Relaxed structures: Cmcm YGe3(010) on R-3m PtTe(0001)

5 cells of YGe3(010) on 6 of PtTe(0001), with [001] along [1-210]; the film is strained by +2.9% and +1.9% in the plane and −1.4% along its normal. The learned potential PET-MAD placed the film on the substrate, for up to three pairs of terminations. DFT then relaxed up to 6 Å on each side of the interface, with the rest of the substrate held and the rest of the film rigid, and the same atoms of each slab alone.

The interface (60 Ge, 24 Pt, 24 Te and 20 Y atoms), relaxed in r2SCAN+rVV10:
128
Lattice="3.96 0 0 0 20.5767 0 0 0 44.8" pbc="T T F"
Te 1.974 3.427 6.555
Te 3.954 6.856 6.555
Te 1.974 10.286 6.555
Te 3.954 13.715 6.555
Te 1.974 17.145 6.555
Te 3.954 20.574 6.555
Pt 3.955 2.284 7.789
Pt 1.975 5.713 7.789
Pt 3.955 9.143 7.789
Pt 1.975 12.572 7.789
Pt 3.955 16.002 7.789
Pt 1.975 19.431 7.789
Pt 1.976 1.142 9.277
Pt 3.956 4.571 9.277
Pt 1.976 8.001 9.277
Pt 3.956 11.43 9.277
Pt 1.976 14.86 9.277
Pt 3.956 18.289 9.277
Te 3.956 0 10.53
Te 1.976 3.43 10.53
Te 3.956 6.859 10.53
Te 1.976 10.289 10.53
Te 3.956 13.718 10.53
Te 1.976 17.148 10.53
Te 0 9.1 13.184
Te 1.98 12.545 13.213
Te 1.978 5.606 13.303
Te 0 16.042 13.267
Te 0 2.192 13.372
Te 1.98 19.456 13.371
Pt 1.98 7.976 14.424
Pt 1.98 14.867 14.443
Pt 0 11.382 14.453
Pt 3.959 4.49 14.573
Pt 0.001 18.29 14.609
Pt 1.98 1.145 14.688
Pt 0 6.85 15.866
Pt 1.98 10.246 15.943
Pt 0 13.684 15.85
Pt 1.981 17.07 16.035
Pt 1.979 3.46 16.143
Pt 0 20.563 16.165
Te 1.98 12.567 17.094
Te 1.98 5.884 17.235
Te 0.001 9.07 17.222
Te 0.002 15.869 17.254
Te 1.98 19.314 17.28
Te 3.958 2.329 17.49
Y 1.986 3.9 19.639
Y 1.986 8.157 19.666
Y 1.986 16.458 19.659
Y 1.988 -0.001 19.954
Y 1.987 12.27 20.07
Ge 0.006 6.034 20.418
Ge 0.007 14.381 20.609
Ge 0.007 18.478 20.552
Ge 0.007 10.184 20.657
Ge 0.008 1.992 20.781
Ge 1.986 6.071 22.037
Ge 1.987 18.431 22.176
Ge 1.987 10.158 22.304
Ge 1.987 14.387 22.252
Ge 1.988 2.012 22.406
Y 0.007 4.087 23.141
Y 0.007 8.102 23.129
Y 0.007 16.41 23.146
Y 0.007 12.28 23.186
Y 0.007 20.479 23.179
Ge 0.006 1.983 25.353
Ge 1.987 4.042 25.412
Ge 0.006 6.098 25.353
Ge 1.987 8.158 25.412
Ge 0.006 10.214 25.353
Ge 1.987 12.273 25.412
Ge 0.006 14.329 25.353
Ge 1.987 16.388 25.412
Ge 0.006 18.444 25.353
Ge 1.987 20.504 25.412
Ge 0.007 1.983 27.819
Ge 0.007 6.098 27.819
Ge 0.007 10.213 27.819
Ge 0.007 14.329 27.819
Ge 0.007 18.444 27.819
Ge 1.987 4.041 27.878
Ge 1.987 8.156 27.878
Ge 1.987 12.271 27.878
Ge 1.987 16.387 27.878
Ge 1.987 20.502 27.878
Y 1.988 1.983 30.086
Y 1.988 6.098 30.086
Y 1.988 10.213 30.086
Y 1.988 14.329 30.086
Y 1.988 18.444 30.086
Ge 0.008 4.041 31.002
Ge 0.008 8.156 31.002
Ge 0.008 12.271 31.002
Ge 0.008 16.387 31.002
Ge 0.008 20.502 31.002
Ge 1.988 4.04 32.606
Ge 1.988 8.156 32.606
Ge 1.988 12.271 32.606
Ge 1.988 16.387 32.606
Ge 1.988 20.502 32.606
Y 0.007 1.983 33.523
Y 0.007 6.098 33.523
Y 0.007 10.214 33.523
Y 0.007 14.329 33.523
Y 0.007 18.444 33.523
Ge 1.992 1.996 35.813
Ge 3.949 4.037 35.753
Ge 1.992 6.112 35.813
Ge 3.949 8.152 35.753
Ge 1.992 10.227 35.813
Ge 3.949 12.268 35.753
Ge 1.992 14.342 35.813
Ge 3.949 16.383 35.753
Ge 1.992 18.458 35.813
Ge 3.949 20.498 35.753
Ge 1.978 1.986 38.296
Ge 0.004 4.043 38.258
Ge 1.978 6.101 38.296
Ge 0.004 8.159 38.258
Ge 1.978 10.217 38.296
Ge 0.004 12.274 38.258
Ge 1.978 14.332 38.296
Ge 0.004 16.389 38.258
Ge 1.978 18.447 38.296
Ge 0.004 20.505 38.258

The strained slab of Cmcm YGe3(010) alone (60 Ge and 20 Y atoms), relaxed in r2SCAN+rVV10:
80
Lattice="3.96 0 0 0 20.5767 0 0 0 32" pbc="T T F"
Y 1.986 4.041 6.861
Y 1.986 8.157 6.862
Y 1.986 12.271 6.862
Y 1.986 16.387 6.862
Y 1.986 20.502 6.862
Ge 0.006 1.983 7.325
Ge 0.006 6.099 7.324
Ge 0.006 10.214 7.326
Ge 0.006 14.329 7.324
Ge 0.006 18.444 7.326
Ge 1.986 1.983 9.071
Ge 1.986 6.098 9.07
Ge 1.986 10.214 9.072
Ge 1.986 14.329 9.07
Ge 1.986 18.444 9.072
Y 0.006 4.041 10.001
Y 0.007 8.156 10.001
Y 0.006 12.272 10.001
Y 0.006 16.387 10.001
Y 0.006 20.502 10.001
Ge 0.006 1.982 12.176
Ge 1.987 4.042 12.235
Ge 0.006 6.098 12.176
Ge 1.987 8.157 12.235
Ge 0.006 10.213 12.176
Ge 1.987 12.272 12.235
Ge 0.006 14.328 12.176
Ge 1.987 16.387 12.235
Ge 0.006 18.444 12.176
Ge 1.987 20.503 12.235
Ge 0.007 1.982 14.642
Ge 0.007 6.097 14.642
Ge 0.007 10.212 14.642
Ge 0.007 14.328 14.642
Ge 0.007 18.443 14.642
Ge 1.987 4.04 14.701
Ge 1.987 8.155 14.701
Ge 1.987 12.271 14.701
Ge 1.987 16.386 14.701
Ge 1.987 20.501 14.701
Y 1.987 1.982 16.91
Y 1.987 6.097 16.91
Y 1.987 10.213 16.91
Y 1.987 14.328 16.91
Y 1.987 18.443 16.91
Ge 0.008 4.04 17.825
Ge 0.008 8.155 17.825
Ge 0.008 12.271 17.825
Ge 0.008 16.386 17.825
Ge 0.008 20.501 17.825
Ge 1.988 4.04 19.429
Ge 1.988 8.155 19.429
Ge 1.988 12.27 19.429
Ge 1.988 16.386 19.429
Ge 1.988 20.501 19.429
Y 0.007 1.982 20.346
Y 0.007 6.098 20.346
Y 0.007 10.213 20.346
Y 0.007 14.328 20.346
Y 0.007 18.444 20.346
Ge 1.992 1.996 22.636
Ge 3.949 4.036 22.577
Ge 1.992 6.111 22.636
Ge 3.949 8.151 22.577
Ge 1.992 10.226 22.636
Ge 3.949 12.267 22.577
Ge 1.992 14.342 22.636
Ge 3.949 16.382 22.577
Ge 1.992 18.457 22.636
Ge 3.949 20.497 22.577
Ge 1.977 1.985 25.12
Ge 0.004 4.043 25.081
Ge 1.977 6.101 25.12
Ge 0.004 8.158 25.081
Ge 1.977 10.216 25.12
Ge 0.004 12.273 25.081
Ge 1.977 14.331 25.12
Ge 0.004 16.389 25.081
Ge 1.977 18.447 25.12
Ge 0.004 20.504 25.081

The interface (60 Ge, 24 Pt, 24 Te and 20 Y atoms), relaxed in r2SCAN+rVV10:
128
Lattice="3.96 0 0 0 20.5767 0 0 0 46.08" pbc="T T F"
Te 1.974 3.427 6.97
Te 3.954 6.856 6.97
Te 1.974 10.286 6.97
Te 3.954 13.715 6.97
Te 1.974 17.145 6.97
Te 3.954 20.574 6.97
Pt 3.955 2.284 8.204
Pt 1.975 5.713 8.204
Pt 3.955 9.143 8.204
Pt 1.975 12.572 8.204
Pt 3.955 16.002 8.204
Pt 1.975 19.431 8.204
Pt 1.976 1.142 9.692
Pt 3.956 4.571 9.692
Pt 1.976 8.001 9.692
Pt 3.956 11.43 9.692
Pt 1.976 14.86 9.692
Pt 3.956 18.289 9.692
Te 3.956 0 10.945
Te 1.976 3.43 10.945
Te 3.956 6.859 10.945
Te 1.976 10.289 10.945
Te 3.956 13.718 10.945
Te 1.976 17.148 10.945
Te 2.07 12.465 13.737
Te 0.019 15.962 13.671
Te 1.946 19.43 13.66
Te 3.927 2.268 13.784
Te 2.012 5.714 13.789
Te 0.034 9.06 13.751
Pt 1.991 14.787 14.879
Pt 3.927 18.272 14.868
Pt 1.949 1.106 14.992
Pt 0.025 4.567 15.018
Pt 0.088 11.353 14.98
Pt 2.024 7.978 15.051
Pt 1.947 17.093 16.295
Pt 0.039 13.643 16.388
Pt 3.915 20.521 16.443
Pt 2.02 3.379 16.47
Pt 0.057 6.848 16.547
Pt 2.069 10.302 16.482
Te 3.913 15.955 17.508
Te 1.922 19.299 17.597
Te 2.013 5.648 17.701
Te 0.141 9.168 17.742
Te 0.083 2.236 17.755
Te 2.059 12.651 17.815
Ge 1.618 1.167 20.199
Ge 3.652 15.834 20.177
Ge 1.656 18.48 20.172
Ge 1.657 4.961 20.294
Ge 1.329 10.02 20.257
Ge 3.321 11.596 20.321
Ge 1.681 14.208 20.26
Ge 3.63 3.372 20.389
Ge 3.645 20.078 20.64
Ge 1.6 7.555 21.029
Y 3.581 13.656 22.522
Y 3.591 17.82 22.515
Y 3.596 5.545 22.577
Y 3.527 9.55 22.626
Y 3.596 1.441 22.701
Ge 1.588 11.62 23.435
Ge 1.605 15.753 23.439
Ge 1.6 19.891 23.435
Ge 1.606 3.505 23.459
Ge 1.587 7.541 23.534
Ge 3.577 3.427 25.071
Ge 3.577 7.543 25.071
Ge 3.577 11.658 25.071
Ge 3.577 15.773 25.071
Ge 3.577 19.888 25.071
Y 1.596 1.37 25.988
Y 1.596 5.485 25.988
Y 1.596 9.6 25.988
Y 1.596 13.716 25.988
Y 1.596 17.831 25.988
Ge 1.595 3.427 28.197
Ge 1.595 7.543 28.197
Ge 1.595 11.658 28.197
Ge 1.595 15.773 28.197
Ge 1.595 19.889 28.197
Ge 3.576 1.371 28.256
Ge 3.576 5.487 28.256
Ge 3.576 9.602 28.256
Ge 3.576 13.717 28.256
Ge 3.576 17.833 28.256
Ge 3.576 1.37 30.722
Ge 1.596 3.427 30.663
Ge 3.576 5.485 30.722
Ge 1.596 7.542 30.663
Ge 3.576 9.601 30.722
Ge 1.596 11.658 30.663
Ge 3.576 13.716 30.722
Ge 1.596 15.773 30.663
Ge 3.576 17.831 30.722
Ge 1.596 19.888 30.663
Y 3.577 3.427 32.93
Y 3.577 7.543 32.93
Y 3.577 11.658 32.93
Y 3.577 15.773 32.93
Y 3.577 19.889 32.93
Ge 1.597 1.37 33.845
Ge 1.597 5.485 33.845
Ge 1.597 9.6 33.845
Ge 1.597 13.716 33.845
Ge 1.597 17.831 33.845
Ge 3.572 1.35 35.389
Ge 3.572 5.465 35.389
Ge 3.572 9.581 35.389
Ge 3.572 13.696 35.389
Ge 3.572 17.811 35.389
Y 1.558 3.419 36.434
Y 1.558 7.535 36.434
Y 1.558 11.65 36.434
Y 1.558 15.765 36.434
Y 1.558 19.881 36.434
Ge 3.29 1.371 37.861
Ge 3.29 5.486 37.861
Ge 3.29 9.601 37.861
Ge 3.29 13.717 37.861
Ge 3.29 17.832 37.861
Ge 3.821 3.429 39.145
Ge 3.821 7.545 39.145
Ge 3.821 11.66 39.145
Ge 3.821 15.775 39.145
Ge 3.821 19.891 39.145

The strained slab of Cmcm YGe3(010) alone (60 Ge and 20 Y atoms), relaxed in r2SCAN+rVV10:
80
Lattice="3.96 0 0 0 20.5767 0 0 0 33.6" pbc="T T F"
Ge 1.653 20.518 7.068
Ge 1.651 5.498 7.224
Ge 1.651 2.278 7.344
Ge 3.631 16.856 7.295
Ge 3.629 11.726 7.57
Ge 3.631 3.663 7.943
Ge 3.632 19.431 7.938
Ge 1.649 10.454 8.169
Ge 1.651 15.735 8.44
Ge 1.652 7.581 8.588
Y 3.628 1.302 9.933
Y 3.628 13.672 9.917
Y 3.629 5.502 10.081
Y 3.629 9.503 10.119
Y 3.628 17.78 10.284
Ge 1.648 11.65 10.931
Ge 1.648 3.381 10.952
Ge 1.648 15.676 11.029
Ge 1.648 19.842 10.96
Ge 1.648 7.474 11.072
Ge 3.628 3.407 12.587
Ge 3.628 7.523 12.587
Ge 3.628 11.638 12.587
Ge 3.628 15.753 12.587
Ge 3.628 19.869 12.587
Y 1.647 1.35 13.504
Y 1.647 5.465 13.504
Y 1.647 9.581 13.504
Y 1.647 13.696 13.504
Y 1.647 17.811 13.504
Ge 1.647 3.408 15.712
Ge 1.647 7.523 15.712
Ge 1.647 11.638 15.712
Ge 1.647 15.754 15.712
Ge 1.647 19.869 15.712
Ge 3.627 1.352 15.771
Ge 3.627 5.467 15.771
Ge 3.627 9.582 15.771
Ge 3.627 13.698 15.771
Ge 3.627 17.813 15.771
Ge 3.627 1.35 18.237
Ge 1.648 3.407 18.178
Ge 3.627 5.465 18.237
Ge 1.648 7.522 18.178
Ge 3.627 9.581 18.237
Ge 1.648 11.638 18.178
Ge 3.627 13.696 18.237
Ge 1.648 15.753 18.178
Ge 3.627 17.811 18.237
Ge 1.648 19.869 18.178
Y 3.628 3.408 20.445
Y 3.628 7.523 20.445
Y 3.628 11.638 20.445
Y 3.628 15.754 20.445
Y 3.628 19.869 20.445
Ge 1.648 1.35 21.36
Ge 1.648 5.465 21.36
Ge 1.648 9.581 21.36
Ge 1.648 13.696 21.36
Ge 1.648 17.811 21.36
Ge 3.624 1.33 22.904
Ge 3.624 5.446 22.904
Ge 3.624 9.561 22.904
Ge 3.624 13.676 22.904
Ge 3.624 17.792 22.904
Y 1.61 3.4 23.95
Y 1.61 7.515 23.95
Y 1.61 11.63 23.95
Y 1.61 15.746 23.95
Y 1.61 19.861 23.95
Ge 3.341 1.351 25.376
Ge 3.341 5.466 25.376
Ge 3.341 9.582 25.376
Ge 3.341 13.697 25.376
Ge 3.341 17.812 25.376
Ge 3.872 3.41 26.66
Ge 3.872 7.525 26.66
Ge 3.872 11.64 26.66
Ge 3.872 15.756 26.66
Ge 3.872 19.871 26.66

The interface (60 Ge, 24 Pt, 24 Te and 20 Y atoms), relaxed in r2SCAN+rVV10:
128
Lattice="3.96 0 0 0 20.5767 0 0 0 44.8" pbc="T T F"
Te 1.974 3.427 6.522
Te 3.954 6.856 6.522
Te 1.974 10.286 6.522
Te 3.954 13.715 6.522
Te 1.974 17.145 6.522
Te 3.954 20.574 6.522
Pt 3.955 2.284 7.757
Pt 1.975 5.713 7.757
Pt 3.955 9.143 7.757
Pt 1.975 12.572 7.757
Pt 3.955 16.002 7.757
Pt 1.975 19.431 7.757
Pt 1.976 1.142 9.244
Pt 3.956 4.571 9.244
Pt 1.976 8.001 9.244
Pt 3.956 11.43 9.244
Pt 1.976 14.86 9.244
Pt 3.956 18.289 9.244
Te 3.956 0 10.497
Te 1.976 3.43 10.497
Te 3.956 6.859 10.497
Te 1.976 10.289 10.497
Te 3.956 13.718 10.497
Te 1.976 17.148 10.497
Te 1.987 5.711 13.248
Te 3.921 2.277 13.3
Te 0.013 9.139 13.264
Te 1.97 12.565 13.284
Te 3.959 16.004 13.252
Te 1.959 19.43 13.265
Pt 1.941 1.13 14.534
Pt 3.958 4.576 14.515
Pt 1.998 8.008 14.501
Pt 3.951 11.418 14.523
Pt 1.971 14.865 14.507
Pt 3.943 18.299 14.505
Pt 1.972 3.423 16
Pt 0.027 6.875 15.974
Pt 1.971 10.28 16.013
Pt 3.946 13.717 15.985
Pt 1.967 17.156 15.976
Pt 3.918 20.565 16.022
Te 2.006 5.728 17.153
Te 1.984 12.574 17.226
Te 3.943 16.012 17.172
Te 0.019 2.277 17.252
Te 3.942 9.147 17.259
Te 1.925 19.425 17.251
Ge 1.087 1.563 19.991
Ge 3.067 11.864 19.992
Ge 2.156 4.09 20.114
Ge 0.259 5.858 20.12
Ge 2.193 7.608 20.055
Ge 1.056 10.231 20.058
Ge 3.953 14.392 20.13
Ge 0.023 17.923 20.061
Ge 3.064 20.519 20.113
Ge 2.037 16.143 20.245
Ge 0.551 2.1 22.457
Ge 2.54 7.916 22.534
Ge 0.573 9.68 22.483
Ge 2.341 12.082 22.467
Ge 0.47 13.87 22.517
Ge 0.519 18.43 22.462
Ge 2.446 20.199 22.541
Ge 2.54 3.829 22.58
Ge 0.453 5.905 22.591
Ge 1.895 16.144 22.742
Y 2.47 1.743 24.799
Y 2.47 5.859 24.799
Y 2.47 9.974 24.799
Y 2.47 14.089 24.799
Y 2.47 18.205 24.799
Ge 0.49 3.801 25.714
Ge 0.49 7.916 25.714
Ge 0.49 12.032 25.714
Ge 0.49 16.147 25.714
Ge 0.49 20.262 25.714
Ge 2.47 3.801 27.319
Ge 2.47 7.916 27.319
Ge 2.47 12.032 27.319
Ge 2.47 16.147 27.319
Ge 2.47 20.262 27.319
Y 0.489 1.744 28.236
Y 0.489 5.859 28.236
Y 0.489 9.974 28.236
Y 0.489 14.089 28.236
Y 0.489 18.205 28.236
Ge 0.489 3.801 30.444
Ge 0.489 7.917 30.444
Ge 0.489 12.032 30.444
Ge 0.489 16.147 30.444
Ge 0.489 20.262 30.444
Ge 2.47 1.745 30.503
Ge 2.47 5.86 30.503
Ge 2.47 9.976 30.503
Ge 2.47 14.091 30.503
Ge 2.47 18.206 30.503
Ge 0.49 3.801 32.91
Ge 0.49 7.916 32.91
Ge 0.49 12.031 32.91
Ge 0.49 16.147 32.91
Ge 0.49 20.262 32.91
Ge 2.469 1.744 32.969
Ge 2.469 5.859 32.969
Ge 2.469 9.974 32.969
Ge 2.469 14.09 32.969
Ge 2.469 18.205 32.969
Y 2.471 3.799 35.138
Y 2.471 7.914 35.138
Y 2.471 12.03 35.138
Y 2.471 16.145 35.138
Y 2.471 20.26 35.138
Ge 0.492 1.744 36.101
Ge 0.492 5.859 36.101
Ge 0.492 9.974 36.101
Ge 0.492 14.09 36.101
Ge 0.492 18.205 36.101
Ge 2.468 1.745 37.843
Ge 2.468 5.86 37.843
Ge 2.468 9.975 37.843
Ge 2.468 14.091 37.843
Ge 2.468 18.206 37.843
Y 0.487 3.805 38.263
Y 0.487 7.92 38.263
Y 0.487 12.035 38.263
Y 0.487 16.151 38.263
Y 0.487 20.266 38.263

The strained slab of Cmcm YGe3(010) alone (60 Ge and 20 Y atoms), relaxed in r2SCAN+rVV10:
80
Lattice="3.96 0 0 0 20.5767 0 0 0 32" pbc="T T F"
Ge 0.122 5.863 6.863
Ge 1.07 1.532 6.976
Ge 1.992 4.059 6.97
Ge 1.993 7.664 6.972
Ge 1.073 10.194 6.976
Ge 3.064 11.747 7.002
Ge 3.823 14.325 6.976
Ge 1.927 16.151 7.019
Ge 3.821 17.979 6.975
Ge 3.061 20.555 7.001
Ge 0.504 13.852 9.336
Ge 0.503 18.451 9.336
Ge 0.564 2.023 9.396
Ge 2.557 3.791 9.403
Ge 0.409 5.862 9.357
Ge 2.559 7.937 9.404
Ge 0.565 9.704 9.396
Ge 2.437 12.078 9.427
Ge 2.435 20.228 9.426
Ge 1.889 16.153 9.523
Y 2.466 1.75 11.662
Y 2.466 5.865 11.662
Y 2.466 9.981 11.662
Y 2.466 14.096 11.662
Y 2.466 18.211 11.662
Ge 0.486 3.808 12.577
Ge 0.486 7.923 12.577
Ge 0.486 12.038 12.577
Ge 0.486 16.154 12.577
Ge 0.486 20.269 12.577
Ge 2.466 3.808 14.181
Ge 2.466 7.923 14.181
Ge 2.466 12.038 14.181
Ge 2.466 16.154 14.181
Ge 2.466 20.269 14.181
Y 0.485 1.75 15.098
Y 0.485 5.865 15.098
Y 0.485 9.981 15.098
Y 0.485 14.096 15.098
Y 0.485 18.211 15.098
Ge 0.484 3.808 17.306
Ge 0.484 7.923 17.306
Ge 0.484 12.038 17.306
Ge 0.484 16.154 17.306
Ge 0.484 20.269 17.306
Ge 2.465 1.752 17.366
Ge 2.465 5.867 17.366
Ge 2.465 9.982 17.366
Ge 2.465 14.098 17.366
Ge 2.465 18.213 17.366
Ge 2.465 1.75 19.832
Ge 0.485 3.807 19.773
Ge 2.465 5.866 19.832
Ge 0.485 7.923 19.773
Ge 2.465 9.981 19.832
Ge 0.485 12.038 19.773
Ge 2.465 14.096 19.832
Ge 0.485 16.153 19.773
Ge 2.465 18.212 19.832
Ge 0.485 20.268 19.773
Y 2.467 3.805 22
Y 2.467 7.921 22
Y 2.467 12.036 22
Y 2.467 16.151 22
Y 2.467 20.267 22
Ge 0.488 1.75 22.963
Ge 0.488 5.866 22.963
Ge 0.488 9.981 22.963
Ge 0.488 14.096 22.963
Ge 0.488 18.212 22.963
Ge 2.464 1.751 24.706
Ge 2.464 5.867 24.706
Ge 2.464 9.982 24.706
Ge 2.464 14.097 24.706
Ge 2.464 18.213 24.706
Y 0.483 3.811 25.126
Y 0.483 7.927 25.126
Y 0.483 12.042 25.126
Y 0.483 16.157 25.126
Y 0.483 20.273 25.126
